Relaxed structures from a DFT study of Sn on Al's site at the I2 stacking fault on (0001) in AlN (P63mc)

They can include metastable forms and reference structures, such as a clean host or a free molecule. Learned potentials proposed many of the starting structures, and made any amorphous part.

A guest at one site (Al119N120Sn, charge +1), relaxed in r2SCAN:
240
Lattice="9.3213 -5.3817 0 0 10.7633 0 -1.5536 -0.8969 24.9637" pbc="T T T"
N 4.662 -2.69 1.871
N 7.769 -2.691 1.871
N 0.001 0 1.872
N 3.108 0 1.872
N 6.215 0 1.87
N 1.554 2.691 1.872
N 4.66 2.69 1.87
N 7.768 2.691 1.871
N 0.001 5.382 1.871
N 3.107 5.382 1.87
N 6.215 5.381 1.871
N 1.554 8.074 1.871
Al 6.215 -3.588 2.458
Al 1.554 -0.897 2.461
Al 4.661 -0.897 2.46
Al 7.769 -0.897 2.458
Al 0.001 1.794 2.461
Al 3.108 1.794 2.461
Al 6.214 1.794 2.458
Al 1.554 4.485 2.46
Al 4.661 4.484 2.458
Al 7.768 4.485 2.46
Al 0.001 7.176 2.458
Al 3.108 7.176 2.458
N 6.216 -3.588 4.356
N 1.554 -0.896 4.362
N 4.661 -0.897 4.36
N 7.769 -0.897 4.356
N 0.001 1.794 4.362
N 3.107 1.794 4.362
N 6.214 1.794 4.356
N 1.554 4.485 4.36
N 4.661 4.484 4.356
N 7.768 4.485 4.36
N 0.001 7.176 4.356
N 3.107 7.176 4.356
Al 4.662 -2.693 4.94
Al 7.767 -2.69 4.942
Al -0.001 -0.001 4.944
Al 3.109 0 4.944
Al 6.217 0.001 4.94
Al 1.554 2.692 4.944
Al 4.662 2.692 4.942
Al 7.767 2.689 4.94
Al -0.001 5.383 4.94
Al 3.109 5.383 4.94
Al 6.213 5.382 4.94
Al 1.554 8.071 4.942
N 4.664 -2.695 6.84
N 7.768 -2.691 6.844
N 6.219 0 6.84
N 4.661 2.691 6.844
N 7.766 2.687 6.84
N -0.002 5.386 6.84
N 3.11 5.386 6.84
N 6.21 5.382 6.84
N 1.554 8.072 6.844
N -0.003 -0.002 6.851
N 3.111 -0.002 6.851
N 1.554 2.695 6.851
Al 6.216 -3.59 7.427
Al 1.554 -0.9 7.421
Al 4.673 -0.904 7.415
Al 7.771 -0.896 7.427
Al -0.002 1.796 7.421
Al 3.11 1.796 7.421
Al 6.213 1.791 7.427
Al 1.554 4.499 7.415
Al 4.658 4.485 7.427
Al 7.756 4.478 7.415
Al -0.002 7.178 7.427
Al 3.109 7.178 7.427
N 6.221 -3.594 9.331
N 1.554 -0.893 9.333
N 4.683 -0.909 9.315
N 7.777 -0.899 9.332
N 0.004 1.792 9.333
N 3.104 1.792 9.333
N 6.208 1.788 9.332
N 1.554 4.51 9.315
N 4.652 4.483 9.331
N 7.747 4.473 9.315
N -0.002 7.185 9.331
N 3.11 7.185 9.332
Al 4.671 -2.697 9.916
Al 7.769 -2.691 9.918
Al -0.028 -0.016 9.855
Al 3.136 -0.016 9.855
Al 6.225 -0.005 9.916
Al 1.554 2.724 9.855
Al 4.66 2.691 9.918
Al 7.758 2.685 9.916
Al 0 5.394 9.916
Al 3.108 5.394 9.916
Al 6.204 5.377 9.916
Al 1.554 8.074 9.918
N 4.681 -2.703 11.832
N 7.776 -2.695 11.838
N -0.118 -0.068 11.784
N 3.226 -0.068 11.784
N 6.236 -0.01 11.832
N 4.654 2.687 11.838
N 7.749 2.679 11.832
N 1.554 2.828 11.784
N -0.001 5.405 11.832
N 3.109 5.405 11.832
N 6.194 5.372 11.832
N 1.554 8.081 11.838
Al 6.22 -1.796 12.449
Sn 1.554 0.897 12.429
Al 7.768 0.897 12.448
Al 6.21 3.586 12.449
Al 1.554 6.284 12.449
Al 4.661 6.279 12.448
Al 7.707 -4.479 12.451
Al 3.134 -1.849 12.451
Al 4.722 0.903 12.451
Al -0.034 3.638 12.451
Al 3.143 3.638 12.451
Al -0.025 8.914 12.451
N 7.769 -4.483 14.352
N 3.107 -1.793 14.352
N 6.215 -1.793 14.355
N 4.661 0.898 14.352
N 7.769 0.897 14.355
N 0 3.587 14.352
N 3.108 3.587 14.352
N 6.215 3.588 14.355
N 1.554 6.279 14.355
N 4.662 6.279 14.355
N 0.002 8.97 14.352
N 1.554 0.897 14.484
Al 6.209 -3.585 14.975
Al 1.554 -0.938 15.013
Al 4.664 -0.898 14.975
Al 7.764 -0.892 14.975
Al -0.035 1.815 15.013
Al 3.144 1.815 15.013
Al 6.221 1.796 14.975
Al 1.554 4.487 14.975
Al 4.666 4.489 14.975
Al 7.767 4.484 14.975
Al 0 7.17 14.975
Al 3.109 7.17 14.975
N 6.215 -3.588 16.863
N 1.555 -0.904 16.884
N 4.661 -0.896 16.864
N 7.769 -0.896 16.863
N -0.005 1.798 16.884
N 3.114 1.798 16.884
N 6.215 1.794 16.863
N 1.555 4.484 16.864
N 4.661 4.485 16.863
N 7.77 4.486 16.864
N 0.001 7.176 16.863
N 3.108 7.176 16.863
Al 7.763 -4.487 17.48
Al 3.113 -1.798 17.48
Al 6.216 -1.794 17.47
Al 1.555 0.897 17.478
Al 4.668 0.895 17.48
Al 7.769 0.897 17.47
Al 0 3.595 17.48
Al 3.109 3.595 17.48
Al 6.215 3.588 17.47
Al 1.555 6.28 17.47
Al 4.662 6.279 17.47
Al -0.004 8.966 17.48
N 7.767 -4.486 19.365
N 3.11 -1.795 19.365
N 6.216 -1.794 19.359
N 1.555 0.897 19.364
N 4.663 0.896 19.365
N 7.769 0.897 19.359
N 0.001 3.59 19.365
N 3.108 3.59 19.365
N 6.215 3.588 19.359
N 1.555 6.279 19.359
N 4.662 6.279 19.359
N -0.001 8.969 19.365
Al 6.214 -3.587 19.965
Al 1.555 -0.898 19.965
Al 4.663 -0.898 19.967
Al 7.768 -0.896 19.965
Al 0 1.795 19.965
Al 3.109 1.795 19.965
Al 6.217 1.795 19.965
Al 1.555 4.487 19.967
Al 4.663 4.486 19.965
Al 7.767 4.484 19.967
Al 0.001 7.175 19.965
Al 3.108 7.174 19.965
N 6.215 -3.587 21.855
N 1.554 -0.897 21.855
N 4.662 -0.897 21.856
N 7.768 -0.896 21.855
N 0.001 1.794 21.855
N 3.108 1.794 21.855
N 6.216 1.795 21.855
N 1.554 4.485 21.856
N 4.662 4.485 21.855
N 7.768 4.485 21.856
N 0.001 7.175 21.855
N 3.108 7.175 21.855
Al 7.769 -4.484 22.453
Al 3.108 -1.794 22.453
Al 6.215 -1.794 22.454
Al 1.554 0.897 22.452
Al 4.662 0.897 22.452
Al 7.769 0.897 22.453
Al 0.001 3.588 22.452
Al 3.108 3.588 22.452
Al 6.215 3.588 22.454
Al 1.554 6.279 22.454
Al 4.662 6.279 22.453
Al 0.001 8.969 22.453
N 7.769 -4.485 24.346
N 3.108 -1.794 24.345
N 6.215 -1.794 24.346
N 1.554 0.897 24.346
N 4.662 0.897 24.345
N 7.769 0.897 24.346
N 0.001 3.588 24.345
N 3.108 3.588 24.345
N 6.215 3.588 24.346
N 1.554 6.279 24.346
N 4.662 6.279 24.346
N 0.001 8.97 24.346
Al 3.108 -3.587 24.939
Al 6.215 -3.588 24.939
Al -1.553 -0.897 24.94
Al 1.554 -0.897 24.939
Al 4.661 -0.897 24.938
Al 0.001 1.794 24.939
Al 3.108 1.794 24.938
Al 6.215 1.794 24.939
Al -1.552 4.485 24.939
Al 1.554 4.485 24.938
Al 4.662 4.485 24.939
Al 0.001 7.176 24.939

A guest at one site (Al119N120Sn, charge +1), relaxed in r2SCAN:
240
Lattice="9.3213 -5.3817 0 0 10.7633 0 -1.5536 -0.8969 24.9637" pbc="T T T"
N 4.661 -2.691 1.864
N 7.769 -2.692 1.869
N 0 0 1.873
N 3.106 -0.001 1.869
N 6.214 0 1.864
N 1.552 2.69 1.869
N 4.66 2.69 1.864
N 7.767 2.692 1.869
N 0 5.382 1.864
N 3.107 5.381 1.864
N 6.215 5.38 1.869
N 1.554 8.074 1.869
Al 6.213 -3.587 2.449
Al 4.662 -0.898 2.449
Al 7.768 -0.895 2.449
Al 3.108 1.794 2.449
Al 6.212 1.793 2.449
Al 1.553 4.486 2.449
Al 4.659 4.483 2.449
Al 0 7.174 2.449
Al 3.109 7.175 2.449
Al 1.553 -0.897 2.457
Al 0 1.793 2.457
Al 7.768 4.485 2.457
N 6.212 -3.587 4.349
N 4.663 -0.899 4.349
N 7.768 -0.894 4.349
N 3.109 1.795 4.349
N 6.211 1.793 4.349
N 1.553 4.487 4.349
N 4.658 4.483 4.349
N 0 7.173 4.349
N 3.109 7.174 4.349
N 1.553 -0.897 4.366
N 0 1.793 4.366
N 7.768 4.485 4.366
Al 4.659 -2.69 4.935
Al 7.76 -2.685 4.928
Al 0 0 4.943
Al 3.116 0.003 4.928
Al 6.214 0 4.933
Al 1.561 2.696 4.928
Al 4.661 2.691 4.935
Al 7.766 2.681 4.928
Al 0 5.38 4.935
Al 3.107 5.381 4.933
Al 6.205 5.385 4.928
Al 1.555 8.063 4.928
N 4.66 -2.691 6.84
N 7.758 -2.682 6.83
N 3.12 0.004 6.83
N 6.214 0 6.834
N 1.563 2.7 6.83
N 4.661 2.691 6.84
N 7.765 2.677 6.83
N 0 5.381 6.84
N 3.107 5.381 6.834
N 6.201 5.386 6.83
N 1.556 8.059 6.83
N 0 0 6.878
Al 6.212 -3.587 7.422
Al 1.585 -0.916 7.373
Al 4.67 -0.899 7.424
Al 7.765 -0.888 7.424
Al 0 1.83 7.373
Al 3.109 1.795 7.422
Al 6.208 1.787 7.424
Al 1.556 4.493 7.424
Al 4.651 4.483 7.424
Al 7.736 4.466 7.373
Al 0 7.172 7.422
Al 3.113 7.168 7.424
N 6.222 -3.592 9.331
N 1.669 -0.964 9.288
N 4.681 -0.905 9.328
N 7.765 -0.876 9.328
N 3.099 1.789 9.331
N 6.197 1.781 9.328
N 0 1.927 9.288
N 7.652 4.418 9.288
N 1.556 4.506 9.328
N 4.641 4.476 9.328
N 0 7.184 9.331
N 3.124 7.162 9.328
Al 4.664 -2.693 9.93
Al 7.732 -2.642 9.937
Sn 0 0 9.926
Al 3.167 0.006 9.937
Al 6.214 0 9.933
Al 7.743 2.635 9.937
Al 1.589 2.739 9.937
Al 4.657 2.689 9.93
Al 0 5.385 9.93
Al 3.107 5.381 9.933
Al 6.154 5.388 9.937
Al 1.578 8.017 9.937
N 4.66 -2.69 11.838
N 7.766 -2.693 11.84
N 3.107 0.002 11.84
N 6.214 0 11.841
N 1.555 2.689 11.84
N 4.662 2.691 11.838
N 7.77 2.69 11.84
N 0 5.38 11.838
N 3.107 5.381 11.841
N 6.215 5.384 11.84
N 1.551 8.072 11.84
N 0 0 11.979
Al 7.731 -4.463 12.504
Al 3.109 -1.795 12.459
Al 6.208 -1.79 12.462
Al 1.591 0.918 12.504
Al 4.667 0.901 12.462
Al 7.768 0.889 12.462
Al 0 3.59 12.459
Al 3.114 3.591 12.462
Al 6.212 3.587 12.459
Al 1.554 6.271 12.462
Al 4.654 6.282 12.462
Al 0 8.926 12.504
N 7.761 -4.481 14.385
N 3.105 -1.793 14.359
N 6.212 -1.794 14.361
N 1.561 0.901 14.385
N 4.662 0.898 14.361
N 7.769 0.895 14.361
N 0 3.585 14.359
N 3.109 3.588 14.361
N 6.216 3.589 14.359
N 1.553 6.277 14.361
N 4.66 6.28 14.361
N 0 8.961 14.385
Al 6.205 -3.583 14.99
Al 1.557 -0.899 14.99
Al 4.66 -0.895 14.978
Al 7.767 -0.899 14.978
Al 0 1.798 14.99
Al 3.116 1.799 14.99
Al 6.216 1.794 14.978
Al 1.555 4.483 14.978
Al 4.662 4.486 14.978
Al 7.765 4.483 14.99
Al 0 7.165 14.99
Al 3.105 7.175 14.978
N 6.211 -3.586 16.875
N 1.554 -0.898 16.874
N 4.66 -0.896 16.867
N 7.768 -0.898 16.867
N 0 1.795 16.874
N 3.11 1.795 16.875
N 6.215 1.794 16.867
N 1.554 4.484 16.867
N 4.661 4.485 16.867
N 7.767 4.484 16.874
N 0 7.172 16.875
N 3.106 7.176 16.867
Al 7.767 -4.484 17.474
Al 3.108 -1.795 17.473
Al 6.214 -1.792 17.473
Al 1.555 0.898 17.474
Al 4.663 0.897 17.473
Al 7.767 0.895 17.473
Al 0 3.589 17.473
Al 3.108 3.589 17.473
Al 6.213 3.587 17.473
Al 1.555 6.277 17.473
Al 4.659 6.278 17.473
Al 0 8.968 17.474
N 7.768 -4.485 19.364
N 3.108 -1.794 19.363
N 6.214 -1.793 19.363
N 1.554 0.897 19.364
N 4.662 0.897 19.363
N 7.767 0.896 19.363
N 0 3.588 19.363
N 3.107 3.588 19.363
N 6.214 3.587 19.363
N 1.554 6.278 19.363
N 4.66 6.278 19.363
N 0 8.969 19.364
Al 6.214 -3.588 19.961
Al 1.554 -0.897 19.961
Al 4.661 -0.897 19.962
Al 7.768 -0.897 19.962
Al 0 1.794 19.961
Al 3.108 1.794 19.961
Al 6.214 1.794 19.962
Al 1.554 4.485 19.962
Al 4.661 4.485 19.962
Al 7.768 4.484 19.961
Al 0 7.175 19.961
Al 3.107 7.175 19.962
N 6.214 -3.588 21.854
N 1.553 -0.897 21.854
N 4.661 -0.897 21.854
N 7.768 -0.897 21.855
N 0 1.794 21.854
N 3.107 1.794 21.854
N 6.215 1.794 21.855
N 1.554 4.484 21.854
N 4.661 4.485 21.855
N 7.768 4.484 21.854
N 0 7.175 21.854
N 3.107 7.175 21.855
Al 7.768 -4.485 22.448
Al 3.107 -1.794 22.447
Al 6.214 -1.794 22.447
Al 1.553 0.897 22.447
Al 4.661 0.897 22.447
Al 7.768 0.897 22.448
Al 0 3.587 22.447
Al 3.108 3.588 22.447
Al 6.215 3.588 22.448
Al 1.553 6.279 22.447
Al 4.661 6.278 22.448
Al 0 8.969 22.448
N 7.768 -4.486 24.344
N 3.106 -1.794 24.343
N 6.214 -1.795 24.343
N 1.553 0.896 24.344
N 4.661 0.897 24.343
N 7.768 0.898 24.344
N 0 3.587 24.343
N 3.108 3.588 24.343
N 6.215 3.588 24.345
N 1.553 6.279 24.343
N 4.661 6.278 24.344
N -0.001 8.97 24.344
Al 6.215 -3.588 24.933
Al 1.553 -0.897 24.933
Al 4.661 -0.897 24.93
Al 7.768 -0.897 24.93
Al -0.001 1.793 24.933
Al 3.107 1.794 24.93
Al 6.214 1.794 24.933
Al 1.554 4.485 24.93
Al 4.661 4.484 24.933
Al 7.768 4.485 24.935
Al 0 7.176 24.933
Al 3.107 7.175 24.93

A guest at one site (Al119N120Sn, charge +1), relaxed in r2SCAN:
240
Lattice="9.3213 -5.3817 0 0 10.7633 0 -1.5536 -0.8969 24.9637" pbc="T T T"
N 4.661 -2.691 1.873
N 7.769 -2.691 1.873
N 0.001 0 1.874
N 3.108 0 1.873
N 6.215 0 1.873
N 1.554 2.691 1.873
N 4.661 2.691 1.873
N 7.769 2.691 1.873
N 0.001 5.382 1.873
N 3.108 5.382 1.873
N 6.215 5.382 1.873
N 1.554 8.073 1.873
Al 6.215 -3.588 2.466
Al 1.554 -0.897 2.467
Al 4.661 -0.897 2.466
Al 7.769 -0.897 2.467
Al 0.001 1.794 2.467
Al 3.108 1.794 2.466
Al 6.215 1.794 2.466
Al 1.554 4.485 2.466
Al 4.661 4.485 2.466
Al 7.768 4.485 2.466
Al 0.001 7.176 2.466
Al 3.108 7.176 2.467
N 6.215 -3.588 4.36
N 1.554 -0.897 4.362
N 4.661 -0.897 4.361
N 7.769 -0.897 4.361
N 0.001 1.794 4.362
N 3.108 1.794 4.361
N 6.215 1.794 4.361
N 1.554 4.485 4.361
N 4.661 4.485 4.361
N 7.768 4.485 4.361
N 0.001 7.176 4.36
N 3.108 7.176 4.361
Al 4.662 -2.691 4.949
Al 7.768 -2.691 4.95
Al 3.108 0 4.949
Al 6.215 0 4.95
Al 1.554 2.691 4.949
Al 4.661 2.691 4.949
Al 7.769 2.69 4.949
Al 0.001 5.382 4.949
Al 3.108 5.382 4.95
Al 6.214 5.382 4.949
Al 1.553 8.072 4.95
Al 0 0 4.95
N 4.662 -2.69 6.847
N 7.768 -2.692 6.847
N -0.001 -0.001 6.848
N 3.108 0 6.848
N 6.216 -0.001 6.848
N 1.554 2.691 6.848
N 4.661 2.691 6.848
N 7.768 2.69 6.847
N 0.002 5.383 6.847
N 3.108 5.383 6.848
N 6.214 5.383 6.847
N 1.553 8.073 6.847
Al 6.215 -3.588 7.434
Al 1.553 -0.897 7.431
Al 4.662 -0.897 7.431
Al 7.771 -0.899 7.43
Al 0 1.793 7.431
Al 3.108 1.794 7.43
Al 6.215 1.793 7.431
Al 1.554 4.486 7.431
Al 4.661 4.486 7.431
Al 7.765 4.483 7.43
Al 0 7.176 7.434
Al 3.108 7.179 7.43
N 6.215 -3.588 9.337
N 1.552 -0.895 9.332
N 4.663 -0.895 9.332
N 7.776 -0.901 9.33
N 0.001 1.791 9.332
N 3.107 1.794 9.332
N 6.214 1.791 9.332
N 1.556 4.486 9.332
N 4.659 4.486 9.332
N 7.76 4.48 9.33
N 0 7.176 9.337
N 3.107 7.185 9.33
Al 4.662 -2.687 9.919
Al 7.771 -2.693 9.919
Al -0.01 -0.006 9.903
Al 3.107 -0.001 9.906
Al 6.225 -0.006 9.904
Al 1.553 2.692 9.906
Al 4.662 2.692 9.906
Al 7.766 2.688 9.919
Al 0.004 5.381 9.919
Al 3.107 5.393 9.904
Al 6.211 5.381 9.919
Al 1.553 8.076 9.919
N 4.663 -2.682 11.837
N 7.775 -2.697 11.837
N -0.02 -0.012 11.817
N 3.107 0.005 11.834
N 6.235 -0.012 11.817
N 1.558 2.689 11.834
N 4.657 2.689 11.834
N 7.761 2.685 11.837
N 0.009 5.378 11.837
N 3.107 5.405 11.817
N 6.206 5.378 11.837
N 1.552 8.082 11.837
Al 7.758 -4.49 12.432
Al 3.107 -1.791 12.436
Al 6.225 -1.8 12.432
Al 1.526 0.881 12.373
Al 4.689 0.881 12.373
Al 7.778 0.891 12.432
Al 0.002 3.587 12.436
Al 3.107 3.62 12.373
Al 6.212 3.587 12.436
Al 1.554 6.29 12.432
Al 4.661 6.29 12.432
Al -0.01 8.964 12.432
N 7.747 -4.496 14.348
N 6.235 -1.806 14.348
N 1.436 0.829 14.296
N 4.779 0.829 14.296
N 7.789 0.885 14.348
N 3.108 3.724 14.296
N 1.554 6.303 14.348
N 4.662 6.303 14.348
N -0.02 8.957 14.348
N 3.108 -1.782 14.356
N 0.011 3.582 14.356
N 6.205 3.582 14.356
Sn 3.108 1.794 14.941
Al 6.215 -3.588 14.962
Al 1.525 -0.949 14.966
Al 4.69 -0.949 14.966
Al 7.775 -0.901 14.964
Al -0.059 1.795 14.966
Al 6.275 1.795 14.966
Al 1.523 4.536 14.966
Al 4.692 4.536 14.966
Al 7.762 4.481 14.964
Al 0.001 7.176 14.962
Al 3.108 7.183 14.964
N 6.215 -3.588 16.857
N 1.552 -0.893 16.856
N 4.664 -0.893 16.856
N 7.772 -0.899 16.859
N 0.003 1.79 16.856
N 6.213 1.79 16.856
N 1.559 4.485 16.856
N 4.657 4.485 16.856
N 7.765 4.483 16.859
N 0.001 7.176 16.857
N 3.108 7.18 16.859
N 3.108 1.794 16.986
Al 7.762 -4.488 17.467
Al 3.108 -1.793 17.467
Al 6.221 -1.798 17.467
Al 1.518 0.876 17.512
Al 4.698 0.876 17.512
Al 7.775 0.893 17.467
Al 0.002 3.587 17.467
Al 3.108 3.63 17.513
Al 6.214 3.587 17.467
Al 1.554 6.286 17.467
Al 4.662 6.286 17.467
Al -0.005 8.966 17.467
N 7.769 -4.485 19.355
N 3.108 -1.792 19.356
N 6.215 -1.794 19.355
N 1.548 0.894 19.381
N 4.667 0.894 19.381
N 7.768 0.897 19.355
N 0.003 3.587 19.356
N 3.108 3.594 19.381
N 6.213 3.587 19.356
N 1.554 6.278 19.355
N 4.662 6.278 19.355
N 0.001 8.969 19.355
Al 6.215 -3.588 19.962
Al 1.553 -0.904 19.974
Al 4.663 -0.904 19.974
Al 7.768 -0.897 19.962
Al -0.006 1.797 19.974
Al 3.108 1.794 19.976
Al 6.222 1.797 19.974
Al 1.548 4.489 19.974
Al 4.667 4.49 19.974
Al 7.769 4.485 19.962
Al 0.001 7.176 19.962
Al 3.108 7.175 19.962
N 6.215 -3.588 21.851
N 1.554 -0.899 21.858
N 4.661 -0.899 21.858
N 7.768 -0.897 21.851
N -0.001 1.795 21.858
N 3.108 1.794 21.859
N 6.217 1.795 21.858
N 1.552 4.486 21.858
N 4.663 4.486 21.858
N 7.769 4.485 21.851
N 0.001 7.176 21.851
N 3.108 7.175 21.851
Al 7.767 -4.485 22.457
Al 3.108 -1.796 22.46
Al 6.216 -1.795 22.457
Al 1.553 0.896 22.458
Al 4.663 0.896 22.458
Al 7.77 0.896 22.457
Al -0.001 3.589 22.46
Al 3.108 3.589 22.458
Al 6.217 3.589 22.46
Al 1.554 6.28 22.457
Al 4.662 6.28 22.457
Al -0.001 8.968 22.457
N 7.768 -4.485 24.346
N 3.108 -1.794 24.348
N 6.216 -1.794 24.346
N 1.554 0.897 24.347
N 4.662 0.897 24.347
N 7.769 0.896 24.346
N 0 3.588 24.348
N 3.108 3.588 24.347
N 6.215 3.588 24.348
N 1.554 6.28 24.346
N 4.661 6.28 24.346
N 0 8.969 24.346
Al 3.108 -3.588 24.946
Al 6.215 -3.588 24.945
Al -1.553 -0.897 24.946
Al 1.554 -0.897 24.945
Al 4.662 -0.897 24.945
Al 0 1.794 24.945
Al 3.108 1.794 24.944
Al 6.215 1.794 24.944
Al -1.553 4.485 24.946
Al 1.554 4.485 24.945
Al 4.662 4.485 24.944
Al 0.001 7.176 24.945

A guest at one site (Al119N120Sn, charge +1), relaxed in r2SCAN:
240
Lattice="9.3213 -5.3817 0 0 10.7633 0 -1.5536 -0.8969 24.9637" pbc="T T T"
N 4.661 -2.695 1.857
N 7.766 -2.69 1.857
N -0.002 -0.002 1.856
N 3.108 0 1.873
N 6.217 -0.002 1.856
N 1.554 2.69 1.873
N 4.661 2.69 1.873
N 7.771 2.692 1.856
N -0.002 5.382 1.857
N 3.108 5.384 1.856
N 6.218 5.382 1.857
N 1.554 8.069 1.857
Al 6.215 -3.588 2.441
Al 1.546 -0.904 2.435
Al 4.669 -0.904 2.435
Al 7.769 -0.898 2.444
Al -0.009 1.789 2.435
Al 3.108 1.793 2.449
Al 6.224 1.789 2.435
Al 1.553 4.494 2.435
Al 4.662 4.494 2.435
Al 7.768 4.484 2.444
Al 0 7.175 2.441
Al 3.108 7.176 2.444
N 6.215 -3.588 4.342
N 1.544 -0.907 4.337
N 4.672 -0.907 4.337
N 7.768 -0.897 4.348
N -0.013 1.789 4.337
N 6.228 1.789 4.337
N 1.551 4.498 4.337
N 4.664 4.498 4.337
N 7.769 4.484 4.348
N 0 7.175 4.342
N 3.108 7.175 4.348
N 3.108 1.793 4.382
Al 4.664 -2.7 4.931
Al 7.759 -2.689 4.931
Al -0.001 -0.002 4.932
Al 3.108 -0.037 4.878
Al 6.216 -0.002 4.932
Al 1.523 2.708 4.878
Al 4.693 2.708 4.878
Al 7.777 2.692 4.931
Al -0.006 5.388 4.931
Al 3.108 5.383 4.932
Al 6.221 5.388 4.931
Al 1.551 8.063 4.931
N 4.663 -2.714 6.836
N 7.748 -2.682 6.836
N 3.108 -0.134 6.791
N 0.011 0.005 6.841
N 6.204 0.005 6.841
N 7.789 2.699 6.836
N 1.439 2.757 6.79
N 4.776 2.757 6.791
N -0.018 5.394 6.836
N 3.108 5.369 6.841
N 6.233 5.394 6.836
N 1.552 8.049 6.836
Al 6.215 -3.588 7.44
Al 1.523 -0.947 7.444
Al 4.692 -0.947 7.444
Al 7.763 -0.894 7.438
Al -0.058 1.791 7.444
Sn 3.108 1.793 7.429
Al 6.273 1.791 7.444
Al 1.526 4.536 7.444
Al 4.689 4.535 7.444
Al 7.774 4.487 7.438
Al 0 7.175 7.44
Al 3.108 7.168 7.438
N 6.215 -3.589 9.336
N 1.559 -0.898 9.337
N 4.656 -0.898 9.337
N 7.764 -0.895 9.334
N 0.002 1.797 9.337
N 6.213 1.797 9.337
N 1.551 4.48 9.337
N 4.664 4.48 9.337
N 7.772 4.486 9.334
N 0 7.175 9.336
N 3.107 7.17 9.334
N 3.107 1.793 9.473
Al 4.66 -2.7 9.946
Al 7.761 -2.687 9.946
Al 0.001 0 9.945
Al 6.214 0 9.945
Al 7.775 2.695 9.946
Al -0.007 5.384 9.946
Al 3.107 5.38 9.945
Al 6.222 5.384 9.946
Al 1.555 8.063 9.946
Al 3.107 -0.044 9.996
Al 1.516 2.712 9.996
Al 4.698 2.712 9.996
N 4.66 -2.694 11.846
N 7.767 -2.689 11.846
N 0.003 0.001 11.846
N 6.211 0.001 11.846
N 7.769 2.692 11.846
N -0.002 5.381 11.846
N 3.107 5.378 11.846
N 6.217 5.381 11.846
N 1.555 8.07 11.846
N 3.107 -0.009 11.874
N 1.547 2.694 11.874
N 4.668 2.694 11.874
Al 7.769 -4.483 12.464
Al 3.107 -1.806 12.478
Al 6.212 -1.794 12.464
Al 1.55 0.894 12.479
Al 4.664 0.894 12.48
Al 7.767 0.898 12.464
Al -0.01 3.593 12.478
Al 3.107 3.591 12.48
Al 6.224 3.593 12.478
Al 1.553 6.276 12.464
Al 4.662 6.276 12.464
Al 0.003 8.969 12.464
N 7.769 -4.484 14.364
N 3.107 -1.799 14.373
N 6.213 -1.794 14.364
N 1.553 0.896 14.374
N 4.661 0.896 14.374
N 7.767 0.897 14.364
N -0.003 3.589 14.373
N 3.107 3.588 14.374
N 6.218 3.589 14.373
N 1.553 6.276 14.364
N 4.661 6.276 14.364
N 0.002 8.969 14.364
Al 6.214 -3.589 14.978
Al 1.554 -0.899 14.983
Al 4.661 -0.9 14.983
Al 7.764 -0.896 14.982
Al -0.001 1.794 14.983
Al 3.107 1.793 14.986
Al 6.216 1.794 14.983
Al 1.552 4.485 14.983
Al 4.662 4.485 14.983
Al 7.771 4.486 14.981
Al 0 7.175 14.978
Al 3.107 7.171 14.982
N 6.214 -3.589 16.869
N 1.554 -0.898 16.872
N 4.661 -0.898 16.872
N 7.766 -0.897 16.871
N 0 1.793 16.872
N 3.107 1.793 16.874
N 6.215 1.794 16.872
N 1.553 4.484 16.872
N 4.661 4.484 16.872
N 7.769 4.485 16.871
N 0 7.175 16.869
N 3.107 7.173 16.871
Al 7.768 -4.485 17.469
Al 3.107 -1.796 17.469
Al 6.214 -1.795 17.469
Al 1.553 0.896 17.469
Al 4.661 0.896 17.469
Al 7.768 0.897 17.469
Al -0.001 3.587 17.469
Al 3.107 3.587 17.469
Al 6.215 3.588 17.469
Al 1.553 6.278 17.469
Al 4.661 6.278 17.469
Al 0 8.968 17.469
N 7.768 -4.485 19.362
N 3.107 -1.795 19.362
N 6.214 -1.795 19.362
N 1.553 0.896 19.362
N 4.661 0.896 19.362
N 7.768 0.896 19.362
N 0 3.587 19.362
N 3.107 3.587 19.362
N 6.215 3.587 19.362
N 1.553 6.278 19.362
N 4.661 6.278 19.362
N 0 8.969 19.362
Al 6.215 -3.589 19.955
Al 1.554 -0.898 19.956
Al 4.66 -0.898 19.955
Al 7.768 -0.898 19.955
Al 0 1.793 19.956
Al 3.107 1.793 19.956
Al 6.214 1.793 19.954
Al 1.554 4.484 19.955
Al 4.661 4.484 19.954
Al 7.768 4.484 19.955
Al 0 7.175 19.955
Al 3.107 7.175 19.955
N 6.214 1.793 21.85
N 4.66 4.484 21.85
N 6.215 -3.589 21.85
N 1.554 -0.897 21.852
N 4.66 -0.897 21.851
N 7.769 -0.898 21.85
N 0.001 1.793 21.852
N 3.107 1.793 21.852
N 1.554 4.483 21.851
N 7.769 4.484 21.851
N 0 7.176 21.85
N 3.107 7.175 21.85
Al 7.769 -4.485 22.441
Al 3.107 -1.794 22.44
Al 6.215 -1.795 22.437
Al 1.554 0.896 22.443
Al 4.66 0.897 22.44
Al 7.768 0.896 22.438
Al 0 3.586 22.44
Al 3.107 3.586 22.44
Al 6.214 3.587 22.437
Al 1.554 6.278 22.437
Al 4.661 6.278 22.438
Al 0.001 8.969 22.441
N 7.769 -4.484 24.34
N 3.106 -1.794 24.34
N 6.214 -1.794 24.335
N 1.554 0.896 24.344
N 4.66 0.897 24.34
N 7.768 0.896 24.335
N 0 3.586 24.34
N 3.108 3.586 24.34
N 6.215 3.587 24.334
N 1.554 6.278 24.335
N 4.661 6.278 24.335
N 0.002 8.969 24.34
Al 6.213 -3.587 24.92
Al 1.554 -0.898 24.928
Al 4.662 -0.898 24.92
Al 7.766 -0.897 24.92
Al 0 1.793 24.928
Al 3.108 1.793 24.928
Al 6.216 1.794 24.92
Al 1.554 4.485 24.92
Al 4.663 4.485 24.92
Al 7.767 4.483 24.92
Al 0.001 7.173 24.92
Al 3.107 7.173 24.92
